Relaxed structures: amorphous Ca0.5Zr0.5O1.09N0.27 on 4H-SiC

The learned potential PET-MAD made the insulator by melting and quenching. DFT then relaxed each cell, the stacks only partly.

A periodic stack with two interfaces, and hydrogen caps where the channel is cut (C120Ca21H24N14O54Si120Zr21), relaxed in r2SCAN:
374
Lattice="9.2284 5.328 0 -9.2284 5.328 0 0 0 46.8124" pbc="T T T"
Si 1.532 2.69 0.044
Si -6.181 5.287 0.009
Si -3.1 5.317 0.07
Si -0.041 5.356 0.099
Si 1.533 7.982 0.107
C -0.007 1.763 0.564
C -4.636 4.435 0.632
C 4.601 4.43 0.558
C 7.672 4.437 0.568
C -6.159 7.091 0.597
C -3.088 7.098 0.62
C 3.086 7.1 0.625
C 6.144 7.105 0.56
C -1.562 4.418 0.657
C 1.52 4.456 0.653
C -0.018 7.124 0.677
C 1.526 9.758 0.658
Si -0.005 1.769 2.491
Si -4.62 4.434 2.515
Si -1.543 4.429 2.533
Si 1.538 4.445 2.527
Si 4.614 4.437 2.485
Si 7.688 4.439 2.477
Si -6.149 7.098 2.506
Si -3.079 7.107 2.511
Si -0.005 7.111 2.538
Si 3.083 7.099 2.51
Si 6.153 7.103 2.48
Si 1.535 9.767 2.528
C -1.538 0.888 3.142
C 1.538 0.888 3.142
C -6.152 3.552 3.142
C -3.076 3.552 3.142
C 0 3.552 3.142
C 3.076 3.552 3.142
C 6.152 3.552 3.142
C -4.614 6.216 3.142
C -1.538 6.216 3.142
C 1.538 6.216 3.142
C 4.614 6.216 3.142
C 0 8.88 3.142
Si -1.538 0.888 5.036
Si 1.538 0.888 5.036
Si -6.152 3.552 5.036
Si -3.076 3.552 5.036
Si 0 3.552 5.036
Si 3.076 3.552 5.036
Si 6.152 3.552 5.036
Si -4.614 6.216 5.036
Si -1.538 6.216 5.036
Si 1.538 6.216 5.036
Si 4.614 6.216 5.036
Si 0 8.88 5.036
C -3.076 1.776 5.666
C 0 1.776 5.666
C 3.076 1.776 5.666
C -7.69 4.44 5.666
C -4.614 4.44 5.666
C -1.538 4.44 5.666
C 1.538 4.44 5.666
C 4.614 4.44 5.666
C 7.69 4.44 5.666
C -3.076 7.104 5.666
C 0 7.104 5.666
C 3.076 7.104 5.666
Si -3.076 1.776 7.554
Si 0 1.776 7.554
Si 3.076 1.776 7.554
Si -7.69 4.44 7.554
Si -4.614 4.44 7.554
Si -1.538 4.44 7.554
Si 1.538 4.44 7.554
Si 4.614 4.44 7.554
Si 7.69 4.44 7.554
Si -3.076 7.104 7.554
Si 0 7.104 7.554
Si 3.076 7.104 7.554
C 0 0 8.178
C -4.614 2.664 8.178
C -1.538 2.664 8.178
C 1.538 2.664 8.178
C 4.614 2.664 8.178
C -6.152 5.328 8.178
C -3.076 5.328 8.178
C 0 5.328 8.178
C 3.076 5.328 8.178
C 6.152 5.328 8.178
C -1.538 7.992 8.178
C 1.538 7.992 8.178
Si 0 0 10.071
Si -4.614 2.664 10.071
Si -1.538 2.664 10.071
Si 1.538 2.664 10.071
Si 4.614 2.664 10.071
Si -6.152 5.328 10.071
Si -3.076 5.328 10.071
Si 0 5.328 10.071
Si 3.076 5.328 10.071
Si 6.152 5.328 10.071
Si -1.538 7.992 10.071
Si 1.538 7.992 10.071
C -3.076 1.776 10.702
C 0 1.776 10.702
C 3.076 1.776 10.702
C -7.69 4.44 10.702
C -4.614 4.44 10.702
C -1.538 4.44 10.702
C 1.538 4.44 10.702
C 4.614 4.44 10.702
C 7.69 4.44 10.702
C -3.076 7.104 10.702
C 0 7.104 10.702
C 3.076 7.104 10.702
H -3.076 1.776 11.772
H 0 1.776 11.772
H 3.076 1.776 11.772
H -7.69 4.44 11.772
H -4.614 4.44 11.772
H -1.538 4.44 11.772
H 1.538 4.44 11.772
H 4.614 4.44 11.772
H 7.69 4.44 11.772
H -3.076 7.104 11.772
H 0 7.104 11.772
H 3.076 7.104 11.772
H -3.076 1.776 15.632
H 0 1.776 15.632
H 3.076 1.776 15.632
H -7.69 4.44 15.632
H -4.614 4.44 15.632
H -1.538 4.44 15.632
H 1.538 4.44 15.632
H 4.614 4.44 15.632
H 7.69 4.44 15.632
H -3.076 7.104 15.632
H 0 7.104 15.632
H 3.076 7.104 15.632
C -3.076 1.776 16.702
C 0 1.776 16.702
C 3.076 1.776 16.702
C -7.69 4.44 16.702
C -4.614 4.44 16.702
C -1.538 4.44 16.702
C 1.538 4.44 16.702
C 4.614 4.44 16.702
C 7.69 4.44 16.702
C -3.076 7.104 16.702
C 0 7.104 16.702
C 3.076 7.104 16.702
Si 0 0 17.333
Si -4.614 2.664 17.333
Si -1.538 2.664 17.333
Si 1.538 2.664 17.333
Si 4.614 2.664 17.333
Si -6.152 5.328 17.333
Si -3.076 5.328 17.333
Si 0 5.328 17.333
Si 3.076 5.328 17.333
Si 6.152 5.328 17.333
Si -1.538 7.992 17.333
Si 1.538 7.992 17.333
C 0 0 19.227
C -4.614 2.664 19.227
C -1.538 2.664 19.227
C 1.538 2.664 19.227
C 4.614 2.664 19.227
C -6.152 5.328 19.227
C -3.076 5.328 19.227
C 0 5.328 19.227
C 3.076 5.328 19.227
C 6.152 5.328 19.227
C -1.538 7.992 19.227
C 1.538 7.992 19.227
Si -3.076 1.776 19.85
Si 0 1.776 19.85
Si 3.076 1.776 19.85
Si -7.69 4.44 19.85
Si -4.614 4.44 19.85
Si -1.538 4.44 19.85
Si 1.538 4.44 19.85
Si 4.614 4.44 19.85
Si 7.69 4.44 19.85
Si -3.076 7.104 19.85
Si 0 7.104 19.85
Si 3.076 7.104 19.85
C -3.076 1.776 21.738
C 0 1.776 21.738
C 3.076 1.776 21.738
C -7.69 4.44 21.738
C -4.614 4.44 21.738
C -1.538 4.44 21.738
C 1.538 4.44 21.738
C 4.614 4.44 21.738
C 7.69 4.44 21.738
C -3.076 7.104 21.738
C 0 7.104 21.738
C 3.076 7.104 21.738
Si -1.538 0.888 22.369
Si 1.538 0.888 22.369
Si -6.152 3.552 22.369
Si -3.076 3.552 22.369
Si 0 3.552 22.369
Si 3.076 3.552 22.369
Si 6.152 3.552 22.369
Si -4.614 6.216 22.369
Si -1.538 6.216 22.369
Si 1.538 6.216 22.369
Si 4.614 6.216 22.369
Si 0 8.88 22.369
C -1.538 0.888 24.262
C 1.538 0.888 24.262
C -6.152 3.552 24.262
C -3.076 3.552 24.262
C 0 3.552 24.262
C 3.076 3.552 24.262
C 6.152 3.552 24.262
C -4.614 6.216 24.262
C -1.538 6.216 24.262
C 1.538 6.216 24.262
C 4.614 6.216 24.262
C 0 8.88 24.262
Si -3.074 1.782 24.902
Si 0.002 1.775 24.888
Si -7.687 4.439 24.893
Si -4.611 4.435 24.899
Si -1.538 4.436 24.904
Si 1.541 4.439 24.891
Si 4.614 4.436 24.891
Si -6.148 7.102 24.888
Si -3.073 7.103 24.889
Si 0.005 7.107 24.897
Si 3.078 7.104 24.909
Si -1.538 9.765 24.88
C -3.061 1.79 26.808
C 0.015 1.769 26.783
C -4.601 4.437 26.798
C -1.53 4.434 26.802
C 1.548 4.437 26.782
C 4.625 4.429 26.783
C -7.677 4.452 26.783
C -6.133 7.103 26.787
C -3.062 7.103 26.784
C 0.015 7.115 26.79
C 3.087 7.108 26.822
C -1.533 9.765 26.764
Si -4.602 2.67 27.433
Si 1.549 2.658 27.367
Si -6.133 5.33 27.404
Si -3.063 5.333 27.431
Si 0.003 5.328 27.389
Si 3.091 5.316 27.433
Si 6.166 5.328 27.369
Si -4.587 7.979 27.399
Si -1.529 7.992 27.387
Si 0.001 10.647 27.373
Si -1.5 2.658 27.46
Si 1.551 8.02 27.458
O 1.605 2.632 29.037
O 0.078 5.38 29.027
O 6.111 5.368 29.008
O -1.539 8.038 29.044
O -0.064 10.6 29.021
O -1.398 2.613 29.091
O -4.609 2.668 29.142
O -6.098 5.292 29.055
O -3.077 5.376 29.053
O -4.606 7.94 29.078
N 3.115 5.286 29.177
N 1.558 8.092 29.197
Zr 3.123 3.317 30.23
Zr 1.421 6.227 30.194
Zr 4.831 6.093 30.287
Ca 0.144 1.629 30.38
Ca -2.828 3.665 30.391
Zr -6.268 3.898 30.431
Zr -0.325 9.029 30.381
Ca -2.889 6.981 30.512
O -7.867 4.658 31.417
O 3.147 7.159 31.363
O 0.132 7.29 31.448
O 4.422 4.469 31.463
O 1.582 4.599 31.63
O 6.126 7.004 31.727
O 2.927 2.27 31.903
N -1.59 9.59 31.917
O -2.154 5.122 31.955
O -4.911 4.14 32.07
Ca -0.153 5.631 32.857
Zr 6.681 5.58 33.096
Zr 3.04 4.358 33.166
Zr 3.579 7.61 33.355
Ca 0.315 9.263 33.418
Ca -5.93 6.038 33.489
Zr -3.004 4.435 33.649
O 4.678 5.464 33.871
N 2.088 6.054 34.19
O 2.508 9.051 34.212
N -0.96 0.662 34.37
O -0.641 7.37 34.43
O -4.066 2.871 34.476
N -3.739 6.127 34.467
O 2.752 3.035 34.635
O -1.194 4.266 34.608
Ca 0.561 2.716 35.24
Zr -2.413 7.376 35.346
O 6.461 4.014 35.757
Zr 0.733 6.414 35.75
Ca 4.331 4.715 36.135
Ca -5.453 3.321 36.258
Zr 7.898 5.626 36.378
O 0.645 0.956 36.813
O 0.794 4.711 36.838
O -1.564 6.45 36.882
N 1.425 7.782 37.118
O -2.143 1.874 37.222
Ca -1.569 4.163 37.161
O -6.079 5.14 37.378
O 4.327 6.711 37.392
Zr 1.342 9.796 37.755
O -0.804 9.656 37.924
Ca 2.747 1.976 38.218
O 3.742 3.936 38.296
Ca 2.468 5.855 38.324
Ca -0.715 7.535 38.6
Zr 5.625 7.237 38.842
O -2.919 3.808 38.972
N 1.414 9.777 39.846
O 6.211 5.747 39.999
Ca 5.043 3.671 40.178
O 1.131 6.251 40.176
O -5.384 6.587 40.217
O 4.007 7.819 40.157
O 1.356 2.571 40.277
Ca 8.269 4.918 40.291
O -1.903 8.181 40.465
Ca -4.146 4.718 40.58
Zr 2.169 8.213 40.93
Zr 1.575 4.406 41.195
Zr -7.127 6.178 41.173
Ca -0.931 6.619 41.682
O -6.162 4.439 42.187
N 3.362 4.561 42.163
O -8.929 5.466 42.285
O -2.713 5.281 42.478
N 0.255 4.644 42.697
N 1.046 7.8 42.66
O 2.539 1.757 42.953
Ca 0.231 1.815 43.822
Ca -4.654 5.801 43.774
Ca 4.671 6.427 43.786
Ca -1.645 9.569 43.905
Zr 1.56 9.554 43.912
Zr 3.121 3.47 44.002
Zr -1.564 4.57 44.086
Zr 1.276 6.185 44.066
N 2.948 5.335 45.018
N 0.126 10.505 45.014
O -4.646 2.724 45.11
O -1.49 2.775 45.068
O 6.102 5.353 45.063
O -4.667 7.899 45.083
O -1.598 7.914 45.141
O 1.599 2.817 45.217
O -6.244 5.143 45.169
O -3.087 5.266 45.236
N -0.183 5.484 45.214
O 1.549 7.945 45.256
Si -4.628 2.683 46.727
Si 6.139 5.329 46.722
Si 0.009 10.61 46.73
Si -1.547 2.66 46.774
Si 3.044 5.337 46.775
Si -4.61 7.966 46.786
Si -1.552 7.969 46.751

A periodic stack with two interfaces, and hydrogen caps where the channel is cut (C120Ca21H24N14O54Si120Zr21), relaxed in r2SCAN:
374
Lattice="9.2284 5.328 0 -9.2284 5.328 0 0 0 47.1475" pbc="T T T"
Si -1.51 2.665 0.012
Si -6.205 5.328 -0.001
Si -4.607 7.901 -0.002
Si 1.534 2.666 0.063
Si 1.515 7.993 0.408
C -0.003 1.736 0.626
C -4.639 4.44 0.584
C -1.515 4.435 0.624
C 4.615 4.399 0.579
C -3.071 7.053 0.644
C 3.076 7.085 0.587
C 6.137 7.099 0.582
C -1.577 9.73 0.577
C 1.54 4.435 0.658
C -6.168 7.084 0.66
C -0.016 7.09 0.659
C 1.514 9.764 0.674
Si -3.075 1.774 2.482
Si -0.006 1.766 2.503
Si -4.612 4.444 2.487
Si -1.532 4.438 2.5
Si 1.538 4.433 2.521
Si 4.618 4.426 2.481
Si 7.674 4.437 2.475
Si -6.15 7.1 2.519
Si -3.076 7.096 2.505
Si 3.084 7.098 2.545
Si -7.696 4.45 2.563
Si -0.013 7.1 2.56
C -1.538 0.888 3.142
C 1.538 0.888 3.142
C -6.152 3.552 3.142
C -3.076 3.552 3.142
C 0 3.552 3.142
C 3.076 3.552 3.142
C 6.152 3.552 3.142
C -4.614 6.216 3.142
C -1.538 6.216 3.142
C 1.538 6.216 3.142
C 4.614 6.216 3.142
C 0 8.88 3.142
Si -1.538 0.888 5.036
Si 1.538 0.888 5.036
Si -6.152 3.552 5.036
Si -3.076 3.552 5.036
Si 0 3.552 5.036
Si 3.076 3.552 5.036
Si 6.152 3.552 5.036
Si -4.614 6.216 5.036
Si -1.538 6.216 5.036
Si 1.538 6.216 5.036
Si 4.614 6.216 5.036
Si 0 8.88 5.036
C -3.076 1.776 5.666
C 0 1.776 5.666
C 3.076 1.776 5.666
C -7.69 4.44 5.666
C -4.614 4.44 5.666
C -1.538 4.44 5.666
C 1.538 4.44 5.666
C 4.614 4.44 5.666
C 7.69 4.44 5.666
C -3.076 7.104 5.666
C 0 7.104 5.666
C 3.076 7.104 5.666
Si -3.076 1.776 7.554
Si 0 1.776 7.554
Si 3.076 1.776 7.554
Si -7.69 4.44 7.554
Si -4.614 4.44 7.554
Si -1.538 4.44 7.554
Si 1.538 4.44 7.554
Si 4.614 4.44 7.554
Si 7.69 4.44 7.554
Si -3.076 7.104 7.554
Si 0 7.104 7.554
Si 3.076 7.104 7.554
C 0 0 8.178
C -4.614 2.664 8.178
C -1.538 2.664 8.178
C 1.538 2.664 8.178
C 4.614 2.664 8.178
C -6.152 5.328 8.178
C -3.076 5.328 8.178
C 0 5.328 8.178
C 3.076 5.328 8.178
C 6.152 5.328 8.178
C -1.538 7.992 8.178
C 1.538 7.992 8.178
Si 0 0 10.071
Si -4.614 2.664 10.071
Si -1.538 2.664 10.071
Si 1.538 2.664 10.071
Si 4.614 2.664 10.071
Si -6.152 5.328 10.071
Si -3.076 5.328 10.071
Si 0 5.328 10.071
Si 3.076 5.328 10.071
Si 6.152 5.328 10.071
Si -1.538 7.992 10.071
Si 1.538 7.992 10.071
C -3.076 1.776 10.702
C 0 1.776 10.702
C 3.076 1.776 10.702
C -7.69 4.44 10.702
C -4.614 4.44 10.702
C -1.538 4.44 10.702
C 1.538 4.44 10.702
C 4.614 4.44 10.702
C 7.69 4.44 10.702
C -3.076 7.104 10.702
C 0 7.104 10.702
C 3.076 7.104 10.702
H -3.076 1.776 11.772
H 0 1.776 11.772
H 3.076 1.776 11.772
H -7.69 4.44 11.772
H -4.614 4.44 11.772
H -1.538 4.44 11.772
H 1.538 4.44 11.772
H 4.614 4.44 11.772
H 7.69 4.44 11.772
H -3.076 7.104 11.772
H 0 7.104 11.772
H 3.076 7.104 11.772
H -3.076 1.776 15.632
H 0 1.776 15.632
H 3.076 1.776 15.632
H -7.69 4.44 15.632
H -4.614 4.44 15.632
H -1.538 4.44 15.632
H 1.538 4.44 15.632
H 4.614 4.44 15.632
H 7.69 4.44 15.632
H -3.076 7.104 15.632
H 0 7.104 15.632
H 3.076 7.104 15.632
C -3.076 1.776 16.702
C 0 1.776 16.702
C 3.076 1.776 16.702
C -7.69 4.44 16.702
C -4.614 4.44 16.702
C -1.538 4.44 16.702
C 1.538 4.44 16.702
C 4.614 4.44 16.702
C 7.69 4.44 16.702
C -3.076 7.104 16.702
C 0 7.104 16.702
C 3.076 7.104 16.702
Si 0 0 17.333
Si -4.614 2.664 17.333
Si -1.538 2.664 17.333
Si 1.538 2.664 17.333
Si 4.614 2.664 17.333
Si -6.152 5.328 17.333
Si -3.076 5.328 17.333
Si 0 5.328 17.333
Si 3.076 5.328 17.333
Si 6.152 5.328 17.333
Si -1.538 7.992 17.333
Si 1.538 7.992 17.333
C 0 0 19.227
C -4.614 2.664 19.227
C -1.538 2.664 19.227
C 1.538 2.664 19.227
C 4.614 2.664 19.227
C -6.152 5.328 19.227
C -3.076 5.328 19.227
C 0 5.328 19.227
C 3.076 5.328 19.227
C 6.152 5.328 19.227
C -1.538 7.992 19.227
C 1.538 7.992 19.227
Si -3.076 1.776 19.85
Si 0 1.776 19.85
Si 3.076 1.776 19.85
Si -7.69 4.44 19.85
Si -4.614 4.44 19.85
Si -1.538 4.44 19.85
Si 1.538 4.44 19.85
Si 4.614 4.44 19.85
Si 7.69 4.44 19.85
Si -3.076 7.104 19.85
Si 0 7.104 19.85
Si 3.076 7.104 19.85
C -3.076 1.776 21.738
C 0 1.776 21.738
C 3.076 1.776 21.738
C -7.69 4.44 21.738
C -4.614 4.44 21.738
C -1.538 4.44 21.738
C 1.538 4.44 21.738
C 4.614 4.44 21.738
C 7.69 4.44 21.738
C -3.076 7.104 21.738
C 0 7.104 21.738
C 3.076 7.104 21.738
Si -1.538 0.888 22.369
Si 1.538 0.888 22.369
Si -6.152 3.552 22.369
Si -3.076 3.552 22.369
Si 0 3.552 22.369
Si 3.076 3.552 22.369
Si 6.152 3.552 22.369
Si -4.614 6.216 22.369
Si -1.538 6.216 22.369
Si 1.538 6.216 22.369
Si 4.614 6.216 22.369
Si 0 8.88 22.369
C -1.538 0.888 24.262
C 1.538 0.888 24.262
C -6.152 3.552 24.262
C -3.076 3.552 24.262
C 0 3.552 24.262
C 3.076 3.552 24.262
C 6.152 3.552 24.262
C -4.614 6.216 24.262
C -1.538 6.216 24.262
C 1.538 6.216 24.262
C 4.614 6.216 24.262
C 0 8.88 24.262
Si 3.054 1.774 24.848
Si 4.628 4.449 24.824
Si -3.061 7.095 24.846
Si -3.079 1.78 24.875
Si -0.004 1.787 24.898
Si -7.675 4.43 24.932
Si -4.609 4.437 24.899
Si -1.536 4.435 24.907
Si 1.528 4.443 24.908
Si 7.699 4.45 24.894
Si 0.005 7.114 24.935
Si 3.072 7.099 24.933
C -3.111 1.801 26.724
C 4.675 4.434 26.719
C -0.006 1.806 26.773
C 3.039 1.8 26.763
C -7.636 4.444 26.845
C -1.522 4.442 26.793
C -4.587 4.466 26.768
C 1.537 4.451 26.795
C 7.711 4.483 26.764
C -3.051 7.096 26.773
C -0.004 7.131 26.846
C 3.09 7.076 26.857
Si -4.613 7.97 26.921
Si 0.042 0.036 27.353
Si -1.596 2.648 27.396
Si -4.612 2.709 27.409
Si 3.127 5.239 27.401
Si -3.046 5.315 27.436
Si -0.001 5.345 27.45
Si 6.183 5.397 27.411
Si 1.502 2.696 27.474
Si -6.073 5.367 27.487
Si 1.556 7.987 27.545
Si -1.54 8.061 27.47
O 0.056 0.103 28.987
O -1.812 2.558 29.001
O 3.328 4.83 28.961
O 1.43 2.652 29.109
O -4.572 2.877 29.054
O 0.009 5.313 29.099
O -2.949 5.405 29.064
N 6.094 5.493 29.118
N -5.829 5.615 29.142
N -1.755 8.219 29.149
O 1.597 7.888 29.177
Ca 4.97 3.381 29.814
Zr 7.771 4.628 30.117
Ca 1.989 5.883 30.204
Ca -0.35 3.406 30.253
Ca -7.588 6.128 30.405
Zr 5.67 7.113 30.407
Zr -4.471 5.13 30.545
Ca -1.489 6.469 30.508
O -2.975 3.661 31.415
O -3.838 6.892 31.374
O 3.863 6.917 31.397
Ca 1.885 8.453 31.358
O 6.277 4.174 31.462
O 0.137 9.831 31.534
O -1.734 1.261 31.702
O -6.063 4.914 31.849
O 0.51 6.287 31.906
O 0.123 3.426 32.465
Zr -1.915 2.873 33.075
Zr -3.568 8.575 33.129
Zr 8.549 5.074 33.316
Zr 0.324 5.143 33.558
Ca 3.74 6.819 33.663
N 4.433 4.628 34.04
Ca -5.949 5.653 33.962
O -3.496 2.315 34.114
O -1.566 4.724 34.131
N -1.861 9.028 34.173
O -8.166 4.915 34.356
O -4.407 7.218 34.413
O -1.064 1.413 34.469
N 1.254 6.827 34.817
O 1.433 4.082 35.044
O -5.766 3.677 35.075
Ca 6.23 5.6 35.426
Zr 3.692 3.54 35.6
Zr 1.635 8.674 35.62
Ca -2.515 7.083 35.84
Ca 0.588 2.028 35.921
Ca -3.651 3.633 35.908
O 2.8 1.688 36.167
O 5.502 3.592 36.562
Zr 1.036 5.643 36.593
O 5.287 7.015 36.912
O -0.817 6.158 37.03
O -3.961 5.575 37.135
N 3.004 4.756 37.338
O -7.782 5.003 37.341
N 1.968 7.541 37.503
O 0.368 3.613 37.582
Zr -5.723 6.001 37.801
Zr 3.795 6.49 38.043
Ca 5.298 3.701 38.688
Zr 1.611 9.016 38.821
Zr 1.745 3.708 38.957
Ca -1.35 5.28 39.032
O 3.533 2.235 39.071
O -5.818 4.39 39.275
N 1.057 5.43 39.739
N 4.689 5.763 39.714
O -2.584 7.599 39.856
O -2.013 3.466 40.276
O 0.424 8.308 40.255
O 0.874 2.541 40.43
O 7.943 5.29 40.515
Ca -4.05 3.762 41.137
Zr -1.551 8.716 41.086
Zr -1.353 1.842 41.265
Zr 1.045 6.586 41.379
Ca -4.683 7.354 41.401
Zr 4.594 5.677 41.641
O 3.336 4.073 42.067
O 2.884 6.933 42.107
Zr 1.39 3.199 42.23
O 6.031 3.915 42.267
O -3.754 5.581 42.298
N 6.015 7.1 42.402
O -0.585 7.615 42.552
O 0.676 5.121 42.76
N -0.149 1.996 42.95
O 2.677 1.689 43.016
Ca -1.437 5.803 44.023
Ca -1.515 9.393 44.191
Ca 4.316 4.007 44.282
Ca -4.758 5.796 44.272
Ca 1.739 6.514 44.385
Zr 1.142 1.163 44.462
Zr -3.003 1.897 44.502
N 6.086 5.376 45.28
O 4.584 7.995 45.437
N 0.039 10.463 45.397
O -1.495 2.693 45.525
O -3.02 5.196 45.485
O 3.071 5.324 45.511
O -6.452 5.359 45.536
O 0.162 5.503 45.538
O -4.592 7.698 45.54
O -1.523 7.729 45.501
O 1.538 2.717 45.579
Si 6.13 5.307 47.02
Si -4.622 2.684 47.095
Si -3.055 5.292 47.098
Si 0.03 5.315 47.129
Si 3.072 5.269 47.133
Si -1.57 7.933 47.102
Si -0.043 10.593 47.077
